Relaxed structures: Im-3m Ta(111) on C2221 BaNb2O6(021)

5 cells of Ta(111) on 1 of BaNb2O6(021), with [1-21] along [100]; the film is strained by +2.8% and −4.0% in the plane and +0.8% along its normal. The learned potential PET-MAD placed the film on the substrate, for up to three pairs of terminations. DFT then relaxed up to 6 Å on each side of the interface, with the rest of the substrate held and the rest of the film rigid, and the same atoms of each slab alone.

The interface (16 Ba, 32 Nb, 96 O and 65 Ta atoms), relaxed in r2SCAN+rVV10:
209
Lattice="7.7481 0 0 -3.8741 11.9725 0 0 0 48" pbc="T T F"
O 5.537 0.828 6.767
O -2.101 6.919 6.979
O 2.097 7.098 7.074
Ba 3.909 8.933 7.211
Ba 3.977 2.82 7.71
O -3.701 11.83 7.956
Nb 6.024 0.117 8.315
O 1.816 10.146 8.37
O -1.725 10.056 8.509
O 3.718 0.358 8.581
Nb -1.945 6.274 8.62
O -0.006 6.034 8.717
Nb 1.875 6.394 8.691
Nb 1.922 0.054 8.895
O 5.492 4.417 8.981
O 3.922 6.634 9.042
O 2.305 4.535 9.084
O 1.598 1.937 9.192
O 6.097 1.84 9.267
O 3.921 9.239 9.941
O -1.617 7.484 10.224
O 1.68 7.598 10.188
Nb -1.954 9.358 10.296
Nb 1.857 9.671 10.309
O 3.867 2.821 10.541
O 2.165 11.517 10.533
Nb 6.012 3.237 10.559
Nb 2.042 3.261 10.577
O 0.015 3.798 10.621
O 0.011 9.773 10.709
O -2.111 11.516 10.658
Ba 3.848 6.767 11.736
O 1.715 2.061 12.119
O 6.068 2.053 12.127
O 2.195 4.577 12.135
O 5.56 4.559 12.096
Ba 3.932 0.357 12.199
Ba 0.003 6.324 12.195
O -2.389 9.375 12.181
O 2.424 9.407 12.188
Ba 0 0.072 12.703
O -0.004 8.934 13.58
O 3.878 2.875 13.704
Nb 2.086 3.34 13.706
Nb 5.936 3.406 13.681
O -0.008 3.86 13.71
O -2.19 7.15 13.716
O 2.186 7.163 13.69
Nb 1.788 9.159 13.988
Nb -2.062 9.168 14.058
O -1.646 11.094 14.296
O 1.646 11.099 14.299
O 3.882 9.411 14.442
O 1.457 1.831 14.779
O 6.247 1.831 14.779
O 0.008 6.224 15.116
O 2.228 4.54 15.263
O 5.52 4.535 15.26
Nb 1.812 6.466 15.5
Nb -2.085 6.476 15.571
O 1.685 8.485 15.842
O 3.866 11.775 15.848
Nb 2.085 0.322 15.852
Nb 5.936 0.256 15.877
O 3.879 0.787 15.855
O -1.688 8.472 15.868
O 3.87 6.7 15.978
Ba 0 3.59 16.855
O -1.685 10.987 17.33
Ba 3.874 3.241 17.441
O -1.457 6.254 17.409
O 1.501 6.254 17.409
Ba 3.874 9.266 17.376
O 1.688 10.97 17.354
O 1.688 1.537 17.464
O 6.064 1.52 17.488
Ba 0 8.918 17.962
O 3.87 5.807 18.84
Nb 2.062 0.279 18.94
O 6.06 4.036 18.949
Nb 5.96 0.213 18.965
O 3.866 0.733 18.97
O 1.685 4.023 18.975
O 3.878 11.72 18.963
Nb 5.663 6.032 19.247
Nb 1.812 6.041 19.317
O -2.228 7.973 19.558
O 2.228 7.968 19.555
O 0.008 6.284 19.702
O -1.502 10.677 20.038
O 1.457 10.677 20.038
O 3.882 3.097 20.375
O 1.646 1.408 20.519
O 6.102 1.413 20.522
Nb 1.788 3.349 20.83
Nb 5.686 3.339 20.76
O 2.186 5.345 21.128
O 5.558 5.358 21.102
O -0.008 8.648 21.107
Nb -1.812 9.101 21.137
Nb 2.085 9.168 21.111
O 3.878 9.633 21.114
O -0.004 3.573 21.237
Ba 3.874 0.463 22.114
Ba -0.002 0.14 22.626
Ba -0.017 6.154 22.606
O 2.163 7.904 22.6
O 2.381 3.133 22.68
O 5.374 3.169 22.657
O -2.196 7.856 22.666
O 1.678 10.446 22.704
O -1.678 10.381 22.755
Ba 3.855 5.77 23.175
O -0.015 2.795 24.12
O 2.122 0.9 24.188
O -0.022 8.573 24.241
Nb 1.721 9.202 24.18
O 3.883 9.568 24.249
O 5.651 0.92 24.267
Nb -2.051 9.156 24.253
Nb 5.712 2.819 24.541
Nb 1.785 3.119 24.559
O 6.018 4.909 24.847
O 1.683 4.987 24.781
O 3.884 3.169 24.901
O 2.437 7.702 25.34
O 1.704 10.461 25.615
O -2.326 7.67 25.697
O -1.67 10.416 25.686
Nb 2.051 0.369 25.946
O 0.104 0.059 26.175
Nb 5.877 0.318 26.321
O 1.738 2.343 26.338
O 6.063 2.276 26.418
Nb -1.799 5.974 26.38
Nb 2.037 6.303 26.45
O 3.739 5.531 26.505
O 3.85 0.558 26.573
O 0.054 6.204 26.556
Ba 3.713 9.43 27.209
Ba 3.962 3.045 27.718
O 5.78 5.15 28.087
O 2.157 7.284 28.079
O 2.122 11.738 28.121
Ta 5.854 0.046 30.048
Ta 1.959 7.247 30.044
Ta 5.797 5.226 30.051
Ta 1.606 2.526 30.254
Ta -1.939 10.001 30.289
Ta 3.198 0.325 31.014
Ta 6.868 2.65 31.01
Ta 3.161 4.952 31
Ta -0.677 7.494 31.001
Ta 3.162 9.728 31.007
Ta 0.538 0.226 31.73
Ta 0.529 5.056 31.718
Ta 4.432 7.369 31.74
Ta 0.56 9.854 31.8
Ta 4.367 2.63 31.863
Ta 5.692 0.228 32.847
Ta 5.693 5.034 32.844
Ta 1.822 7.409 32.843
Ta 1.778 2.632 32.864
Ta -2.045 9.839 32.877
Ta 3.106 0.269 33.815
Ta -0.797 2.627 33.805
Ta 3.095 5.026 33.785
Ta -0.77 7.425 33.786
Ta 3.101 9.8 33.778
Ta 0.5 0.231 34.715
Ta 0.506 5.033 34.722
Ta 4.381 7.411 34.719
Ta 0.522 9.819 34.748
Ta 4.384 2.646 34.76
Ta 5.678 0.24 35.714
Ta 1.804 2.634 35.714
Ta 5.678 5.029 35.714
Ta 1.804 7.423 35.714
Ta -2.07 9.818 35.714
Ta 3.077 0.24 36.673
Ta -0.797 2.634 36.673
Ta 3.077 5.029 36.673
Ta -0.797 7.423 36.673
Ta 3.077 9.818 36.673
Ta 0.483 0.24 37.641
Ta 4.357 2.634 37.641
Ta 0.483 5.029 37.641
Ta 4.357 7.423 37.641
Ta 0.483 9.818 37.641
Ta 5.628 0.241 38.547
Ta 1.753 2.636 38.547
Ta 5.628 5.03 38.547
Ta 1.753 7.425 38.547
Ta -2.121 9.819 38.547
Ta 3.032 0.24 39.661
Ta -0.843 2.634 39.661
Ta 3.031 5.029 39.661
Ta -0.843 7.423 39.661
Ta 3.031 9.818 39.661
Ta 0.429 0.239 40.416
Ta 4.303 2.633 40.416
Ta 0.429 5.028 40.416
Ta 4.303 7.422 40.416
Ta 0.429 9.817 40.416
Ta 5.578 0.242 41.171
Ta 1.704 2.636 41.171
Ta 5.578 5.031 41.171
Ta 1.704 7.425 41.171
Ta -2.17 9.82 41.171

The slab of C2221 BaNb2O6(021) alone (16 Ba, 32 Nb and 96 O atoms), relaxed in r2SCAN+rVV10:
144
Lattice="7.7481 0 0 -3.8741 11.9725 0 0 0 34.56" pbc="T T F"
O 5.537 0.828 6.575
O -2.101 6.919 6.788
O 2.097 7.098 6.883
Ba 3.909 8.933 7.019
Ba 3.977 2.82 7.519
O -3.701 11.83 7.765
Nb 6.024 0.117 8.123
O 1.816 10.146 8.178
O -1.725 10.056 8.318
O 3.718 0.358 8.389
Nb -1.945 6.274 8.428
O -0.006 6.034 8.526
Nb 1.875 6.394 8.5
Nb 1.922 0.054 8.704
O 5.492 4.417 8.79
O 2.305 4.535 8.893
O 3.922 6.634 8.851
O 1.598 1.937 9
O 6.097 1.84 9.076
O 3.921 9.239 9.75
O -1.617 7.484 10.033
O 1.68 7.598 9.997
Nb -1.954 9.358 10.105
Nb 1.857 9.671 10.117
O 3.867 2.821 10.35
O 2.165 11.517 10.342
Nb 6.012 3.237 10.367
Nb 2.042 3.261 10.386
O 0.015 3.798 10.43
O 0.011 9.773 10.518
O -2.111 11.516 10.467
Ba 3.848 6.767 11.545
O 1.715 2.061 11.928
O 6.068 2.053 11.936
O 2.195 4.577 11.944
O 5.56 4.559 11.905
Ba 3.932 0.357 12.008
Ba 0.003 6.324 12.004
O -2.389 9.375 11.989
O 2.424 9.407 11.997
Ba 0 0.072 12.512
O -0.004 8.934 13.389
O 3.878 2.875 13.512
Nb 2.086 3.34 13.515
Nb 5.936 3.406 13.49
O -0.008 3.86 13.519
O -2.19 7.15 13.525
O 2.186 7.163 13.499
Nb 1.788 9.159 13.796
Nb -2.062 9.168 13.867
O -1.646 11.094 14.104
O 1.646 11.099 14.107
O 3.882 9.411 14.251
O 1.457 1.831 14.588
O 6.247 1.831 14.588
O 0.008 6.224 14.925
O 2.228 4.54 15.071
O 5.52 4.535 15.068
Nb 1.812 6.466 15.309
Nb -2.085 6.476 15.379
Nb 2.085 0.322 15.661
Nb 5.936 0.256 15.686
O 3.879 0.787 15.663
O -1.688 8.472 15.677
O 1.685 8.485 15.651
O 3.866 11.775 15.657
O 3.87 6.7 15.787
Ba 0 3.59 16.664
O -1.685 10.987 17.139
O -1.457 6.254 17.217
O 1.501 6.254 17.217
Ba 3.874 9.266 17.185
O 1.688 10.97 17.163
O 1.688 1.537 17.272
O 6.064 1.52 17.296
Ba 3.874 3.241 17.25
Ba 0 8.918 17.771
O 3.87 5.807 18.648
Nb 2.062 0.279 18.749
Nb 5.96 0.213 18.774
O 3.866 0.733 18.778
O 1.685 4.023 18.784
O 6.06 4.036 18.758
O 3.878 11.72 18.771
Nb 1.812 6.041 19.126
Nb 5.663 6.032 19.055
O -2.228 7.973 19.367
O 2.228 7.968 19.364
O 0.008 6.284 19.51
O -1.502 10.677 19.847
O 1.457 10.677 19.847
O 3.882 3.097 20.184
O 1.646 1.408 20.327
O 6.102 1.413 20.33
Nb 1.788 3.349 20.639
Nb 5.686 3.339 20.568
O 2.186 5.345 20.936
O 5.558 5.358 20.91
O -0.008 8.648 20.916
Nb -1.812 9.101 20.945
Nb 2.085 9.168 20.92
O 3.878 9.633 20.923
O -0.004 3.573 21.046
Ba 3.874 0.463 21.923
Ba 0 6.154 22.378
O 2.197 7.874 22.395
Ba 7.696 0.142 22.48
O 2.387 3.152 22.491
O 5.377 3.17 22.471
O -2.186 7.882 22.464
O 1.679 10.38 22.518
O -1.645 10.385 22.564
Ba 3.858 5.798 22.996
O 2.136 0.888 23.891
O 5.544 0.966 24.047
O -0.029 2.768 23.987
Nb -1.746 9.138 24.049
Nb 2.066 9.14 24.019
O 3.882 9.599 24.034
O 0.008 8.515 24.079
Nb 1.789 3.255 24.349
Nb 5.727 2.809 24.375
O 1.562 5.046 24.438
O -1.566 4.976 24.576
O 3.902 3.373 24.761
O 2.481 7.588 25.184
O -2.472 7.689 25.329
O 1.698 10.425 25.411
O -1.64 10.398 25.483
Nb 1.946 0.42 25.627
O 0.116 0.077 25.814
Nb -1.667 6.141 26.029
O 1.772 2.314 26.093
Nb 5.67 0.251 26.247
O 5.956 2.228 26.262
O 3.745 0.496 26.533
Nb 1.818 6.603 26.736
O -0.09 6.723 26.861
Ba 3.842 9.55 26.97
O 2.236 4.946 27.225
O 5.059 5.426 27.274
Ba 3.835 3.127 27.535
O 2.293 11.643 27.833
O 2.476 7.681 27.991

The strained slab of Im-3m Ta(111) alone (65 Ta atoms), relaxed in r2SCAN+rVV10:
65
Lattice="7.7481 0 0 -3.8741 11.9725 0 0 0 24" pbc="T T F"
Ta 5.731 0.258 6.563
Ta 1.858 2.655 6.563
Ta 5.732 5.045 6.563
Ta 1.857 7.444 6.563
Ta -2.015 9.836 6.563
Ta 3.138 0.247 7.274
Ta -0.735 2.64 7.275
Ta 3.138 5.037 7.275
Ta -0.736 7.429 7.274
Ta 3.139 9.825 7.275
Ta 0.545 0.237 8.061
Ta 4.42 2.632 8.06
Ta 0.546 5.026 8.06
Ta 4.42 7.42 8.061
Ta 0.546 9.815 8.06
Ta 5.678 0.239 9.179
Ta 1.804 2.635 9.179
Ta 5.678 5.028 9.179
Ta 1.804 7.423 9.179
Ta -2.07 9.818 9.179
Ta 3.083 0.239 10.081
Ta -0.791 2.633 10.081
Ta 3.083 5.028 10.08
Ta -0.791 7.422 10.08
Ta 3.083 9.817 10.081
Ta 0.49 0.24 11.015
Ta 4.364 2.634 11.014
Ta 0.49 5.029 11.014
Ta 4.364 7.423 11.015
Ta 0.49 9.818 11.014
Ta 5.647 0.242 11.997
Ta 1.773 2.636 11.997
Ta 5.647 5.031 11.997
Ta 1.773 7.425 11.997
Ta -2.101 9.82 11.997
Ta 3.046 0.242 12.956
Ta -0.828 2.637 12.956
Ta 3.046 5.031 12.956
Ta -0.828 7.426 12.956
Ta 3.046 9.82 12.956
Ta 0.452 0.242 13.924
Ta 4.326 2.636 13.924
Ta 0.452 5.031 13.924
Ta 4.326 7.425 13.924
Ta 0.452 9.82 13.924
Ta 5.597 0.244 14.829
Ta 1.722 2.638 14.829
Ta 5.597 5.033 14.829
Ta 1.722 7.427 14.829
Ta -2.151 9.822 14.829
Ta 3.001 0.242 15.944
Ta 6.875 2.637 15.944
Ta 3.001 5.031 15.944
Ta -0.873 7.426 15.944
Ta 3.001 9.82 15.944
Ta 0.398 0.241 16.698
Ta 4.272 2.635 16.698
Ta 0.398 5.03 16.698
Ta 4.272 7.424 16.698
Ta 0.398 9.819 16.698
Ta 5.547 0.244 17.453
Ta 1.673 2.639 17.453
Ta 5.547 5.033 17.453
Ta 1.673 7.428 17.453
Ta -2.201 9.822 17.453
